Relaxed structures: Fd-3m LuIr2(110) on Pna21 MgSiN2(010)

2 cells of LuIr2(110) on 3 of MgSiN2(010), with [1-10] along [100]; the film is strained by +0.4% and +0.1% in the plane and −0.1% along its normal. The learned potential PET-MAD placed the film on the substrate, for up to three pairs of terminations. DFT then relaxed up to 6 Å on each side of the interface, with the rest of the substrate held and the rest of the film rigid, and the same atoms of each slab alone.

The interface (40 Ir, 20 Lu, 36 Mg, 72 N and 36 Si atoms), relaxed in r2SCAN+rVV10:
204
Lattice="0 5.2609 0 -14.9217 0 0 0 0 44.8" pbc="T T F"
N -12.028 2.103 6.541
N -7.054 2.103 6.541
N -2.08 2.103 6.541
Mg -10.006 2.171 6.698
Mg -5.032 2.171 6.698
Mg -0.058 2.171 6.698
N -14.2 0.272 6.937
N -9.226 0.272 6.937
N -4.252 0.272 6.937
Si -12.575 0.647 7.034
Si -7.601 0.647 7.034
Si -2.627 0.647 7.034
N -11.72 4.99 8.165
N -6.746 4.99 8.165
N -1.772 4.99 8.165
Mg -12.447 3.116 8.275
Mg -7.473 3.116 8.275
Mg -2.499 3.116 8.275
Si -9.989 4.886 8.337
Si -5.016 4.886 8.337
Si -0.042 4.886 8.337
N -14.544 3.203 8.518
N -9.571 3.203 8.518
N -4.597 3.203 8.518
N -14.539 0.575 9.757
N -9.565 0.575 9.757
N -4.591 0.575 9.757
Si -10.015 2.266 9.935
Si -5.042 2.266 9.935
Si -0.068 2.266 9.935
Mg -12.431 0.452 10
Mg -7.457 0.452 10
Mg -2.483 0.452 10
N -11.742 2.385 10.129
N -6.768 2.385 10.129
N -1.794 2.385 10.129
N -14.225 2.888 11.362
N -9.251 2.888 11.362
N -4.277 2.888 11.362
Mg -9.95 4.82 11.54
Mg -4.976 4.82 11.54
Mg -0.003 4.82 11.54
Si -12.499 3 11.557
Si -7.525 3 11.557
Si -2.551 3 11.557
N -12.052 4.688 11.75
N -7.078 4.688 11.75
N -2.104 4.688 11.75
N -12.052 2.057 12.97
N -7.078 2.057 12.97
N -2.104 2.057 12.97
Si -12.499 0.37 13.163
Si -7.525 0.37 13.163
Si -2.551 0.37 13.163
Mg -9.95 2.189 13.18
Mg -4.976 2.189 13.18
Mg -0.003 2.189 13.18
N -14.228 0.257 13.355
N -9.254 0.257 13.355
N -4.28 0.257 13.355
N -11.741 5.004 14.588
N -6.767 5.004 14.588
N -1.793 5.004 14.588
Mg -12.437 3.072 14.763
Mg -7.463 3.072 14.763
Mg -2.489 3.072 14.763
Si -10.012 4.891 14.78
Si -5.038 4.891 14.78
Si -0.065 4.891 14.78
N -14.539 3.204 14.973
N -9.565 3.204 14.973
N -4.591 3.204 14.973
N -14.539 0.573 16.193
N -9.565 0.573 16.193
N -4.591 0.573 16.193
Mg -12.437 0.441 16.402
Mg -7.463 0.441 16.402
Mg -2.489 0.441 16.402
Si -10.012 2.261 16.385
Si -5.038 2.261 16.385
Si -0.065 2.261 16.385
N -11.741 2.373 16.578
N -6.767 2.373 16.578
N -1.793 2.373 16.578
N -14.228 2.888 17.81
N -9.254 2.888 17.81
N -4.28 2.888 17.81
Si -12.499 3 18.003
Si -7.525 3 18.003
Si -2.551 3 18.003
Mg -9.95 4.82 17.986
Mg -4.976 4.82 17.986
Mg -0.003 4.82 17.986
N -12.052 4.688 18.195
N -7.078 4.688 18.195
N -2.104 4.688 18.195
N -12.052 2.057 19.415
N -7.078 2.057 19.415
N -2.104 2.057 19.415
Si -12.501 0.362 19.616
Si -7.529 0.373 19.598
Si -2.543 0.375 19.622
Mg -9.939 2.177 19.645
Mg -4.982 2.19 19.59
Mg -0.007 2.193 19.633
N -9.255 0.231 19.786
N -14.232 0.259 19.831
N -4.272 0.281 19.765
N -11.735 4.966 21.025
N -6.76 5.03 21.015
N -1.808 5.04 21.09
Mg -12.448 3.047 21.198
Mg -7.444 3.105 21.209
Mg -2.482 3.083 21.222
Si -10.006 4.851 21.211
Si -5.033 4.925 21.177
N -4.609 3.235 21.322
Si -0.071 4.908 21.273
N -14.544 3.208 21.434
N -9.523 3.181 21.472
N -9.533 0.526 22.581
N -4.589 0.635 22.57
N -14.528 0.576 22.705
Si -5.06 2.31 22.724
Mg -7.484 0.521 22.787
Mg -12.39 0.368 22.881
Si -9.959 2.175 22.866
Si -0.027 2.276 22.867
Mg -2.529 0.493 23.013
N -11.689 2.313 22.966
N -6.753 2.398 23.034
N -1.745 2.417 23.084
N -4.282 3.142 24.001
N -14.137 3.026 24.201
Mg -9.578 4.673 24.335
Mg -5.216 4.976 24.328
N -9.169 2.599 24.39
Si -12.419 3.007 24.377
Si -2.597 3.168 24.382
Si -7.445 3.018 24.521
N -7.322 4.762 24.539
N -11.648 4.543 24.612
Mg -0.042 4.835 24.565
N -2.142 4.753 24.904
Ir -11.999 1.045 25.571
Ir -4.192 1.892 25.723
Ir -14.008 2.667 26.507
Ir -6.646 0.008 26.589
Lu -9.281 1.614 26.557
Lu -1.691 1.272 26.682
Ir -6.669 2.627 26.753
Lu -11.376 3.984 26.914
Lu -3.64 4.162 26.891
Ir -14.01 5.257 27.001
Ir -8.479 4.041 27.96
Ir -4.941 1.227 28.082
Ir -12.297 1.521 28.141
Ir -0.903 3.89 28.087
Ir -10.371 0.116 29.293
Ir -2.811 0.135 29.287
Lu -7.637 1.364 29.352
Lu -0.089 1.4 29.39
Ir -10.335 2.705 29.392
Ir -2.969 2.724 29.381
Lu -5.718 3.997 29.382
Lu -13.176 4.009 29.47
Ir -4.795 1.352 30.622
Ir -8.499 4.043 30.634
Ir -12.244 1.386 30.667
Ir -1.098 4.012 30.693
Ir -14.109 0.069 31.975
Ir -6.648 0.069 31.975
Lu -9.445 1.385 31.975
Lu -1.985 1.385 31.975
Ir -14.108 2.701 31.975
Ir -6.647 2.701 31.975
Lu -11.31 4.015 31.976
Lu -3.849 4.015 31.976
Ir -12.209 1.384 33.235
Ir -4.748 1.384 33.235
Ir -8.512 4.015 33.321
Ir -1.051 4.015 33.321
Ir -10.373 0.062 34.587
Ir -2.912 0.062 34.587
Lu -7.618 1.382 34.572
Lu -0.157 1.382 34.572
Ir -10.369 2.706 34.59
Ir -2.908 2.706 34.59
Lu -13.189 4.014 34.563
Lu -5.728 4.014 34.563
Ir -12.292 1.387 35.783
Ir -4.831 1.387 35.783
Ir -8.605 4.012 36.096
Ir -1.144 4.012 36.096
Ir -14.107 0.068 37.036
Ir -6.646 0.068 37.036
Ir -14.116 2.686 37.039
Ir -6.655 2.686 37.039
Lu -9.433 1.38 37.206
Lu -1.973 1.38 37.206
Lu -11.489 4.008 37.309
Lu -4.028 4.008 37.309
Ir -12.042 1.378 38.304
Ir -4.581 1.378 38.304

The strained slab of Fd-3m LuIr2(110) alone (40 Ir and 20 Lu atoms), relaxed in r2SCAN+rVV10:
60
Lattice="0 5.2609 0 -14.9217 0 0 0 0 25.92" pbc="T T F"
Ir -11.907 1.394 6.613
Ir -4.446 1.394 6.613
Lu -11.399 4.025 7.658
Lu -3.939 4.025 7.658
Lu -9.357 1.395 7.813
Lu -1.896 1.395 7.813
Ir -14.01 0.085 7.878
Ir -6.549 0.085 7.878
Ir -14.011 2.704 7.877
Ir -6.55 2.704 7.877
Ir -8.464 4.026 8.948
Ir -1.003 4.026 8.948
Ir -12.173 1.396 9.133
Ir -4.713 1.396 9.133
Ir -10.297 0.071 10.374
Ir -2.836 0.071 10.374
Lu -7.49 1.396 10.36
Lu -0.029 1.396 10.36
Ir -10.299 2.722 10.374
Ir -2.838 2.722 10.374
Lu -13.102 4.027 10.365
Lu -5.641 4.027 10.365
Ir -8.399 4.027 11.63
Ir -0.938 4.027 11.63
Ir -12.191 1.397 11.655
Ir -4.731 1.397 11.655
Ir -14.02 0.08 12.976
Ir -6.559 0.08 12.976
Lu -9.357 1.397 12.976
Lu -1.896 1.397 12.976
Ir -14.019 2.712 12.976
Ir -6.559 2.712 12.976
Lu -11.222 4.027 12.976
Lu -3.761 4.027 12.976
Ir -12.12 1.395 14.236
Ir -4.659 1.395 14.236
Ir -8.423 4.026 14.322
Ir -0.962 4.026 14.322
Ir -10.284 0.073 15.588
Ir -2.823 0.073 15.588
Lu -7.529 1.393 15.573
Lu -0.068 1.393 15.573
Ir -10.28 2.717 15.591
Ir -2.82 2.717 15.591
Lu -13.101 4.026 15.564
Lu -5.64 4.026 15.564
Ir -12.203 1.399 16.784
Ir -4.742 1.399 16.784
Ir -8.516 4.023 17.097
Ir -1.055 4.023 17.097
Ir -14.018 0.08 18.037
Ir -6.557 0.08 18.037
Ir -14.027 2.698 18.04
Ir -6.567 2.698 18.04
Lu -9.345 1.391 18.207
Lu -1.884 1.391 18.207
Lu -11.4 4.019 18.31
Lu -3.939 4.019 18.31
Ir -11.953 1.389 19.305
Ir -4.492 1.389 19.305

The interface (40 Ir, 20 Lu, 36 Mg, 72 N and 36 Si atoms), relaxed in r2SCAN+rVV10:
204
Lattice="0 5.2609 0 -14.9217 0 0 0 0 44.8" pbc="T T F"
N -12.028 2.103 6.894
N -7.054 2.103 6.894
N -2.08 2.103 6.894
Mg -10.006 2.171 7.05
Mg -5.032 2.171 7.05
Mg -0.058 2.171 7.05
N -14.2 0.272 7.29
N -9.226 0.272 7.29
N -4.252 0.272 7.29
Si -12.575 0.647 7.387
Si -7.601 0.647 7.387
Si -2.627 0.647 7.387
N -11.72 4.99 8.517
N -6.746 4.99 8.517
N -1.772 4.99 8.517
Mg -12.447 3.116 8.628
Mg -7.473 3.116 8.628
Mg -2.499 3.116 8.628
Si -9.989 4.886 8.689
Si -5.016 4.886 8.689
Si -0.042 4.886 8.689
N -14.544 3.203 8.871
N -9.571 3.203 8.871
N -4.597 3.203 8.871
N -14.539 0.575 10.11
N -9.565 0.575 10.11
N -4.591 0.575 10.11
Si -10.015 2.266 10.287
Si -5.042 2.266 10.287
Si -0.068 2.266 10.287
Mg -12.431 0.452 10.352
Mg -7.457 0.452 10.352
Mg -2.483 0.452 10.352
N -11.742 2.385 10.481
N -6.768 2.385 10.481
N -1.794 2.385 10.481
N -14.225 2.888 11.715
N -9.251 2.888 11.715
N -4.277 2.888 11.715
Si -12.499 3 11.91
Si -7.525 3 11.91
Si -2.551 3 11.91
Mg -9.95 4.82 11.893
Mg -4.976 4.82 11.893
Mg -0.003 4.82 11.893
N -12.052 4.688 12.102
N -7.078 4.688 12.102
N -2.104 4.688 12.102
N -12.052 2.057 13.322
N -7.078 2.057 13.322
N -2.104 2.057 13.322
Si -12.499 0.37 13.515
Si -7.525 0.37 13.515
Si -2.551 0.37 13.515
Mg -9.95 2.189 13.532
Mg -4.976 2.189 13.532
Mg -0.003 2.189 13.532
N -14.228 0.257 13.707
N -9.254 0.257 13.707
N -4.28 0.257 13.707
N -11.741 5.004 14.94
N -6.767 5.004 14.94
N -1.793 5.004 14.94
Mg -12.437 3.072 15.115
Mg -7.463 3.072 15.115
Mg -2.489 3.072 15.115
Si -10.012 4.891 15.132
Si -5.038 4.891 15.132
Si -0.065 4.891 15.132
N -14.539 3.204 15.325
N -9.565 3.204 15.325
N -4.591 3.204 15.325
N -14.539 0.573 16.545
N -9.565 0.573 16.545
N -4.591 0.573 16.545
Si -10.012 2.261 16.738
Si -5.038 2.261 16.738
Si -0.065 2.261 16.738
Mg -12.437 0.441 16.755
Mg -7.463 0.441 16.755
Mg -2.489 0.441 16.755
N -11.741 2.373 16.93
N -6.767 2.373 16.93
N -1.793 2.373 16.93
N -14.228 2.888 18.163
N -9.254 2.888 18.163
N -4.28 2.888 18.163
Mg -9.95 4.82 18.338
Mg -4.976 4.82 18.338
Mg -0.003 4.82 18.338
Si -12.499 3 18.355
Si -7.525 3 18.355
Si -2.551 3 18.355
N -12.052 4.688 18.548
N -7.078 4.688 18.548
N -2.104 4.688 18.548
N -12.052 2.057 19.768
N -7.078 2.057 19.768
N -2.104 2.057 19.768
Si -12.517 0.373 19.953
Si -7.512 0.368 19.953
Si -2.541 0.368 19.988
Mg -9.959 2.183 19.97
Mg -4.951 2.173 19.988
Mg -0.021 2.201 19.983
N -9.244 0.258 20.14
N -4.269 0.232 20.166
N -14.241 0.271 20.177
N -11.754 4.978 21.349
N -6.741 4.991 21.366
Mg -12.512 3.083 21.534
Mg -7.444 3.08 21.51
Si -10.035 4.878 21.534
N -1.795 5.055 21.451
Mg -2.455 3.082 21.586
Si -5.007 4.864 21.605
Si -0.066 4.933 21.637
N -9.552 3.208 21.748
N -14.586 3.229 21.782
N -4.565 3.17 21.799
N -9.656 0.588 22.936
N -4.54 0.51 23.024
Mg -7.568 0.467 23.089
N -14.499 0.624 23.055
Si -10.081 2.273 23.14
Mg -12.313 0.435 23.187
Si -4.979 2.182 23.189
Si -0.071 2.322 23.236
N -6.717 2.265 23.301
N -11.79 2.413 23.313
Mg -2.443 0.434 23.392
N -1.808 2.418 23.434
Si -7.593 3.117 24.433
N -9.256 2.864 24.532
N -4.271 2.842 24.648
N -14.251 3.013 24.623
N -7.197 4.707 24.722
Si -12.502 2.918 24.837
Mg -9.936 4.901 24.753
Si -2.541 3.085 24.862
Mg -5.146 4.797 24.87
Mg -14.233 5.093 24.993
N -11.977 4.618 25.054
N -2.324 4.777 25.351
Ir -12.084 1.115 26.367
Ir -4.463 1.59 26.403
Ir -0.759 3.464 26.45
Ir -8.225 3.988 26.542
Lu -1.727 0.986 27.122
Lu -11.192 3.812 27.459
Lu -9.092 1.287 27.609
Lu -3.569 3.877 27.676
Ir -6.282 5.244 27.7
Ir -13.81 2.489 27.816
Ir -13.906 5.13 27.811
Ir -6.313 2.601 27.881
Ir -11.895 1.15 28.983
Ir -4.407 1.213 29.011
Ir -0.894 3.865 28.997
Ir -8.278 3.869 29.059
Lu -14.864 1.208 30.195
Lu -7.287 1.236 30.286
Ir -10.097 2.542 30.256
Lu -12.912 3.816 30.291
Lu -5.452 3.877 30.294
Ir -2.646 2.526 30.386
Ir -10.064 5.193 30.392
Ir -2.649 5.157 30.353
Ir -11.987 1.217 31.614
Ir -4.522 1.219 31.641
Ir -0.762 3.823 31.649
Ir -8.274 3.843 31.698
Lu -9.163 1.213 32.925
Lu -1.702 1.213 32.925
Ir -13.826 2.529 32.924
Ir -6.365 2.529 32.924
Lu -11.028 3.844 32.925
Lu -3.567 3.844 32.925
Ir -13.826 5.158 32.925
Ir -6.366 5.158 32.925
Ir -11.955 1.213 34.25
Ir -4.494 1.213 34.25
Ir -8.23 3.843 34.256
Ir -0.77 3.843 34.256
Lu -14.736 1.21 35.453
Lu -7.275 1.21 35.453
Ir -10.091 2.527 35.493
Ir -2.631 2.527 35.493
Lu -12.92 3.843 35.451
Lu -5.459 3.843 35.451
Ir -10.097 5.157 35.489
Ir -2.636 5.157 35.489
Ir -11.86 1.215 36.968
Ir -4.399 1.215 36.968
Ir -8.327 3.844 36.974
Ir -0.866 3.844 36.974
Ir -13.825 2.526 37.888
Ir -6.364 2.526 37.888
Ir -13.824 5.159 37.885
Ir -6.363 5.159 37.885
Lu -9.042 1.216 37.988
Lu -1.581 1.216 37.988
Lu -11.156 3.844 37.987
Lu -3.695 3.844 37.987

The strained slab of Fd-3m LuIr2(110) alone (40 Ir and 20 Lu atoms), relaxed in r2SCAN+rVV10:
60
Lattice="0 5.2609 0 -14.9217 0 0 0 0 25.6" pbc="T T F"
Ir -11.793 1.191 7.08
Ir -4.332 1.191 7.08
Ir -8.451 3.822 7.082
Ir -0.99 3.821 7.082
Lu -9.117 1.191 8.061
Lu -1.656 1.191 8.061
Lu -11.127 3.822 8.06
Lu -3.666 3.821 8.06
Ir -13.853 2.506 8.215
Ir -6.392 2.506 8.216
Ir -13.852 5.137 8.217
Ir -6.392 5.137 8.215
Ir -11.99 1.192 9.588
Ir -4.529 1.192 9.588
Ir -8.252 3.822 9.591
Ir -0.792 3.822 9.591
Lu -14.777 1.192 10.773
Lu -7.316 1.192 10.773
Ir -10.122 2.508 10.847
Ir -2.661 2.507 10.847
Lu -12.927 3.823 10.773
Lu -5.466 3.822 10.773
Ir -10.122 5.138 10.846
Ir -2.661 5.138 10.846
Ir -11.987 1.192 12.192
Ir -4.526 1.191 12.192
Ir -8.258 3.823 12.195
Ir -0.798 3.823 12.195
Lu -9.189 1.193 13.462
Lu -1.728 1.193 13.462
Ir -13.852 2.508 13.462
Ir -6.391 2.508 13.462
Lu -11.054 3.823 13.463
Lu -3.593 3.823 13.463
Ir -13.852 5.137 13.462
Ir -6.392 5.137 13.462
Ir -11.981 1.193 14.787
Ir -4.52 1.193 14.787
Ir -8.256 3.823 14.793
Ir -0.795 3.823 14.793
Lu -14.762 1.19 15.991
Lu -7.301 1.19 15.991
Ir -10.117 2.507 16.031
Ir -2.656 2.507 16.031
Lu -12.945 3.823 15.988
Lu -5.485 3.823 15.988
Ir -10.123 5.136 16.026
Ir -2.662 5.136 16.026
Ir -11.886 1.194 17.506
Ir -4.425 1.194 17.506
Ir -8.353 3.824 17.511
Ir -0.892 3.824 17.511
Ir -13.851 2.506 18.425
Ir -6.39 2.506 18.425
Ir -13.85 5.138 18.422
Ir -6.389 5.138 18.422
Lu -9.068 1.195 18.525
Lu -1.607 1.195 18.525
Lu -11.182 3.823 18.525
Lu -3.721 3.823 18.525

The interface (40 Ir, 20 Lu, 36 Mg, 72 N and 36 Si atoms), relaxed in r2SCAN+rVV10:
204
Lattice="0 5.2609 0 -14.9217 0 0 0 0 44.8" pbc="T T F"
N -12.028 2.103 6.657
N -7.054 2.103 6.657
N -2.08 2.103 6.657
Mg -10.006 2.171 6.814
Mg -5.032 2.171 6.814
Mg -0.058 2.171 6.814
N -14.2 0.272 7.053
N -9.226 0.272 7.053
N -4.252 0.272 7.053
Si -12.575 0.647 7.15
Si -7.601 0.647 7.15
Si -2.627 0.647 7.15
N -11.72 4.99 8.281
N -6.746 4.99 8.281
N -1.772 4.99 8.281
Mg -12.447 3.116 8.391
Mg -7.473 3.116 8.391
Mg -2.499 3.116 8.391
Si -9.989 4.886 8.453
Si -5.016 4.886 8.453
Si -0.042 4.886 8.453
N -14.544 3.203 8.635
N -9.571 3.203 8.635
N -4.597 3.203 8.635
N -14.539 0.575 9.873
N -9.565 0.575 9.873
N -4.591 0.575 9.873
Mg -12.431 0.452 10.116
Mg -7.457 0.452 10.116
Mg -2.483 0.452 10.116
Si -10.015 2.266 10.051
Si -5.042 2.266 10.051
Si -0.068 2.266 10.051
N -11.742 2.385 10.245
N -6.768 2.385 10.245
N -1.794 2.385 10.245
N -14.225 2.888 11.478
N -9.251 2.888 11.478
N -4.277 2.888 11.478
Si -12.499 3 11.673
Si -7.525 3 11.673
Si -2.551 3 11.673
Mg -9.95 4.82 11.656
Mg -4.976 4.82 11.656
Mg -0.003 4.82 11.656
N -12.052 4.688 11.866
N -7.078 4.688 11.866
N -2.104 4.688 11.866
N -12.052 2.057 13.086
N -7.078 2.057 13.086
N -2.104 2.057 13.086
Si -12.499 0.37 13.279
Si -7.525 0.37 13.279
Si -2.551 0.37 13.279
Mg -9.95 2.189 13.296
Mg -4.976 2.189 13.296
Mg -0.003 2.189 13.296
N -14.228 0.257 13.471
N -9.254 0.257 13.471
N -4.28 0.257 13.471
N -11.741 5.004 14.704
N -6.767 5.004 14.704
N -1.793 5.004 14.704
Mg -12.437 3.072 14.879
Mg -7.463 3.072 14.879
Mg -2.489 3.072 14.879
Si -10.012 4.891 14.896
Si -5.038 4.891 14.896
Si -0.065 4.891 14.896
N -14.539 3.204 15.089
N -9.565 3.204 15.089
N -4.591 3.204 15.089
N -14.539 0.573 16.309
N -9.565 0.573 16.309
N -4.591 0.573 16.309
Mg -12.437 0.441 16.518
Mg -7.463 0.441 16.518
Mg -2.489 0.441 16.518
Si -10.012 2.261 16.501
Si -5.038 2.261 16.501
Si -0.065 2.261 16.501
N -11.741 2.373 16.694
N -6.767 2.373 16.694
N -1.793 2.373 16.694
N -14.228 2.888 17.926
N -9.254 2.888 17.926
N -4.28 2.888 17.926
Si -12.499 3 18.119
Si -7.525 3 18.119
Si -2.551 3 18.119
Mg -9.95 4.82 18.102
Mg -4.976 4.82 18.102
Mg -0.003 4.82 18.102
N -12.052 4.688 18.311
N -7.078 4.688 18.311
N -2.104 4.688 18.311
N -12.052 2.057 19.531
N -7.078 2.057 19.531
N -2.104 2.057 19.531
Si -12.497 0.375 19.736
Si -7.535 0.373 19.7
Si -2.538 0.358 19.733
Mg -9.96 2.225 19.742
Mg -14.914 2.186 19.751
Mg -4.963 2.157 19.756
N -14.227 0.248 19.936
N -4.265 0.211 19.93
N -9.261 0.3 19.884
N -6.767 4.962 21.094
N -11.742 5.044 21.171
N -1.781 5.001 21.172
Mg -2.445 3.05 21.343
Mg -12.444 3.103 21.318
Mg -7.491 3.074 21.32
Si -5.053 4.816 21.326
Si -10.012 4.972 21.323
Si -0.044 4.892 21.378
N -9.559 3.298 21.509
N -4.57 3.135 21.598
N -14.543 3.193 21.565
N -4.674 0.469 22.744
N -9.518 0.724 22.672
N -14.488 0.551 22.805
Mg -7.424 0.49 22.851
Si -10.039 2.388 22.918
Mg -2.613 0.409 22.951
Si -5.073 2.139 22.976
Si -14.915 2.237 22.992
Mg -12.364 0.452 23.074
N -11.757 2.434 23.109
N -1.738 2.264 23.156
N -6.782 2.375 23.16
N -14.15 2.985 24.392
N -9.328 3.038 24.36
N -4.273 2.534 24.484
Si -2.561 2.906 24.498
Si -7.604 3.086 24.524
N -7.105 4.743 24.54
Mg -0.257 4.824 24.522
Mg -9.658 5.2 24.525
Si -12.373 3.114 24.619
Mg -4.975 4.581 24.554
N -2.463 4.609 24.67
N -11.735 4.747 24.873
Ir -0.022 2.651 26.43
Lu -12.267 0.837 26.521
Lu -10.25 3.345 26.53
Ir -7.293 5.242 26.467
Lu -4.656 1.753 26.62
Ir -7.342 2.53 26.779
Lu -2.536 4.364 26.849
Ir -14.87 0.072 26.993
Ir -9.182 1.021 27.779
Ir -5.49 4.124 27.82
Ir -1.795 1.624 27.874
Ir -13.118 3.69 27.931
Ir -11.107 5.053 29.021
Ir -3.724 0.207 29.247
Ir -11.125 2.428 29.169
Ir -3.661 2.776 29.231
Lu -8.357 3.892 29.2
Lu -13.842 1.257 29.298
Lu -6.448 1.325 29.331
Lu -0.786 3.938 29.382
Ir -9.244 1.196 30.445
Ir -5.576 4.015 30.448
Ir -1.72 1.352 30.459
Ir -12.899 3.862 30.524
Lu -12.032 1.299 31.834
Lu -4.572 1.299 31.834
Ir -14.831 2.614 31.834
Ir -7.37 2.614 31.834
Lu -10.167 3.93 31.834
Lu -2.707 3.93 31.834
Ir -14.83 5.245 31.833
Ir -7.369 5.245 31.833
Ir -9.235 1.3 33.146
Ir -1.774 1.3 33.146
Ir -12.965 3.93 33.145
Ir -5.504 3.93 33.145
Lu -13.891 1.298 34.503
Lu -6.43 1.298 34.503
Ir -11.099 2.616 34.471
Ir -3.638 2.616 34.471
Lu -8.312 3.926 34.505
Lu -0.851 3.926 34.505
Ir -11.099 5.246 34.474
Ir -3.638 5.246 34.474
Ir -9.194 1.298 35.732
Ir -1.734 1.298 35.732
Ir -13.002 3.931 35.729
Ir -5.541 3.931 35.729
Ir -14.819 2.606 37.074
Ir -7.358 2.606 37.074
Ir -14.836 5.236 37.072
Ir -7.375 5.236 37.072
Lu -12.105 1.286 37.282
Lu -4.644 1.286 37.282
Lu -10.096 3.92 37.278
Lu -2.635 3.92 37.278
Ir -9.457 1.293 38.247
Ir -1.996 1.293 38.247
Ir -12.729 3.916 38.245
Ir -5.268 3.916 38.245

The strained slab of Fd-3m LuIr2(110) alone (40 Ir and 20 Lu atoms), relaxed in r2SCAN+rVV10:
60
Lattice="0 5.2609 0 -14.9217 0 0 0 0 25.6" pbc="T T F"
Lu -12.03 1.246 7.104
Lu -4.569 1.247 7.104
Ir -14.719 2.562 7.121
Ir -7.258 2.56 7.121
Lu -9.948 3.876 7.104
Lu -2.487 3.877 7.104
Ir -14.72 5.192 7.12
Ir -7.259 5.191 7.12
Ir -9.203 1.246 8.105
Ir -1.742 1.246 8.105
Ir -12.775 3.877 8.105
Ir -5.314 3.877 8.105
Lu -13.827 1.246 9.589
Lu -6.366 1.246 9.589
Ir -10.991 2.559 9.559
Ir -3.527 2.563 9.56
Lu -8.152 3.877 9.589
Lu -0.691 3.877 9.589
Ir -10.988 5.19 9.56
Ir -3.53 5.194 9.559
Ir -9.073 1.247 10.752
Ir -1.613 1.246 10.752
Ir -12.905 3.876 10.751
Ir -5.445 3.876 10.751
Lu -11.922 1.247 12.128
Lu -4.461 1.247 12.128
Ir -14.72 2.561 12.128
Ir -7.259 2.561 12.128
Lu -10.056 3.877 12.128
Lu -2.596 3.877 12.128
Ir -14.719 5.193 12.127
Ir -7.258 5.193 12.127
Ir -9.124 1.247 13.44
Ir -1.663 1.247 13.44
Ir -12.854 3.877 13.44
Ir -5.393 3.877 13.44
Lu -13.78 1.245 14.798
Lu -6.319 1.245 14.798
Ir -10.988 2.563 14.765
Ir -3.527 2.563 14.765
Lu -8.201 3.874 14.799
Lu -0.74 3.874 14.799
Ir -10.988 5.194 14.768
Ir -3.527 5.194 14.768
Ir -9.084 1.246 16.026
Ir -1.623 1.246 16.026
Ir -12.891 3.878 16.023
Ir -5.43 3.878 16.023
Ir -14.708 2.553 17.368
Ir -7.247 2.553 17.368
Ir -14.725 5.183 17.366
Ir -7.264 5.183 17.366
Lu -11.994 1.233 17.576
Lu -4.533 1.233 17.576
Lu -9.985 3.867 17.572
Lu -2.524 3.867 17.572
Ir -9.346 1.24 18.541
Ir -1.885 1.24 18.541
Ir -12.618 3.863 18.539
Ir -5.157 3.863 18.539
